Relaxed crystal structures

La3Fe5O12 (Ia-3d), relaxed in r2SCAN+U:
{"group": "Ia-3d", "cell": {"a": 12.773}, "sites": [["La", "24c", 0.125, 0, 0.25], ["Fe", "16a", 0, 0, 0], ["Fe", "24d", 0.375, 0, 0.25], ["O", "96h", 0.0305, 0.0507, 0.6486]]}

Sr14Fe14O39 (P1), relaxed in r2SCAN+U:
{"group": "P1", "cell": {"a": 5.496, "b": 12.232, "c": 13.422, "alpha": 68.83, "beta": 90.31, "gamma": 77.13}, "sites": [["Sr", "1a", 0, 0, 0], ["Sr", "1a", -0.0017, 0.0114, 0.4997], ["Sr", "1a", 0.1405, 0.7312, 0.9229], ["Sr", "1a", 0.1444, 0.7095, 0.4238], ["Sr", "1a", 0.2796, 0.4345, 0.3504], ["Sr", "1a", 0.2922, 0.4321, 0.8443], ["Sr", "1a", 0.414, 0.1535, 0.2805], ["Sr", "1a", 0.4323, 0.1477, 0.7782], ["Sr", "1a", 0.5611, 0.86, 0.2051], ["Sr", "1a", 0.5693, 0.8673, 0.7097], ["Sr", "1a", 0.6997, 0.5802, 0.1408], ["Sr", "1a", 0.7124, 0.5733, 0.6319], ["Sr", "1a", 0.8512, 0.2986, 0.5564], ["Sr", "1a", 0.8472, 0.2843, 0.0677], ["Fe", "1a", 0.0044, 0.999, 0.7417], ["Fe", "1a", 0.0095, 0.0113, 0.2378], ["Fe", "1a", 0.1307, 0.7152, 0.6769], ["Fe", "1a", 0.1326, 0.7198, 0.1716], ["Fe", "1a", 0.2818, 0.4315, 0.6007], ["Fe", "1a", 0.3033, 0.4299, 0.1032], ["Fe", "1a", 0.423, 0.1491, 0.0261], ["Fe", "1a", 0.4284, 0.1528, 0.5283], ["Fe", "1a", 0.5413, 0.8558, 0.4687], ["Fe", "1a", 0.5699, 0.864, 0.9617], ["Fe", "1a", 0.6895, 0.5861, 0.877], ["Fe", "1a", 0.7108, 0.5778, 0.3842], ["Fe", "1a", 0.8565, 0.2992, 0.8208], ["Fe", "1a", 0.8534, 0.288, 0.3181], ["O", "1a", 0.0496, 0.864, 0.2208], ["O", "1a", 0.0645, 0.3655, 0.189], ["O", "1a", 0.0631, 0.86, 0.7074], ["O", "1a", 0.057, 0.3533, 0.7081], ["O", "1a", 0.146, 0.2053, 0.9075], ["O", "1a", 0.1412, 0.223, 0.4153], ["O", "1a", 0.1852, 0.5722, 0.1276], ["O", "1a", 0.2025, 0.5678, 0.6382], ["O", "1a", 0.2054, 0.0806, 0.6409], ["O", "1a", 0.1975, 0.0867, 0.1292], ["O", "1a", 0.2755, 0.9455, 0.8484], ["O", "1a", 0.2844, 0.9407, 0.3473], ["O", "1a", 0.3352, 0.3086, 0.0453], ["O", "1a", 0.314, 0.7913, 0.5573], ["O", "1a", 0.3496, 0.7908, 0.0686], ["O", "1a", 0.3523, 0.2983, 0.5627], ["O", "1a", 0.4455, 0.6519, 0.7636], ["O", "1a", 0.4231, 0.6429, 0.2809], ["O", "1a", 0.4865, 0.5141, 0.9936], ["O", "1a", 0.504, 0.5114, 0.4926], ["O", "1a", 0.5051, -0.0008, 0.999], ["O", "1a", 0.52, 0.001, 0.4897], ["O", "1a", 0.5756, 0.3571, 0.2088], ["O", "1a", 0.5816, 0.3555, 0.7146], ["O", "1a", 0.6428, 0.2201, 0.4242], ["O", "1a", 0.6482, 0.7356, 0.4121], ["O", "1a", 0.6673, 0.2084, 0.9194], ["O", "1a", 0.6464, 0.7274, 0.9201], ["O", "1a", 0.6995, 0.0705, 0.1551], ["O", "1a", 0.7226, 0.0866, 0.6439], ["O", "1a", 0.7853, 0.4334, 0.3461], ["O", "1a", 0.7927, 0.9513, 0.8486], ["O", "1a", 0.8142, 0.4293, 0.8707], ["O", "1a", 0.8297, 0.7851, 0.5676], ["O", "1a", 0.8541, 0.7923, 0.0654], ["O", "1a", 0.9157, 0.1368, 0.2889], ["O", "1a", 0.9174, 0.6454, 0.2792], ["O", "1a", 0.9648, 0.6365, 0.7989], ["O", "1a", 0.9915, 0.5086, 0.4893]]}

La2FeO5 (Pnma), relaxed in r2SCAN+U:
{"group": "Pnma", "cell": {"a": 10.971, "b": 3.94, "c": 11.225}, "sites": [["La", "4c", 0.0762, 0.25, 0.2113], ["La", "4c", 0.1372, 0.25, 0.5644], ["Fe", "4c", 0.2121, 0.25, 0.8651], ["O", "4c", 0.0549, 0.25, 0.8077], ["O", "4c", 0.2106, 0.25, 0.0251], ["O", "4c", 0.245, 0.25, 0.3694], ["O", "4c", 0.2932, 0.25, 0.7235], ["O", "4c", 0.4817, 0.25, 0.0979]]}

SrLaFeO4 (P4/nmm), relaxed in r2SCAN+U:
{"group": "P4/nmm", "origin": 2, "cell": {"a": 3.861, "c": 12.866}, "sites": [["Sr", "2c", 0.25, 0.25, 0.1045], ["La", "2c", 0.25, 0.25, 0.3894], ["Fe", "2c", 0.25, 0.25, 0.762], ["O", "2c", 0.25, 0.25, 0.5713], ["O", "2c", 0.25, 0.25, 0.9138], ["O", "4f", 0.75, 0.25, 0.2591]]}
